Relaxed crystal structures

MnCu4Sn (F-43m), relaxed in r2SCAN:
{"group": "F-43m", "cell": {"a": 6.925}, "sites": [["Mn", "4a", 0, 0, 0], ["Cu", "16e", 0.6256, 0.6256, 0.6256], ["Sn", "4c", 0.25, 0.25, 0.25]]}
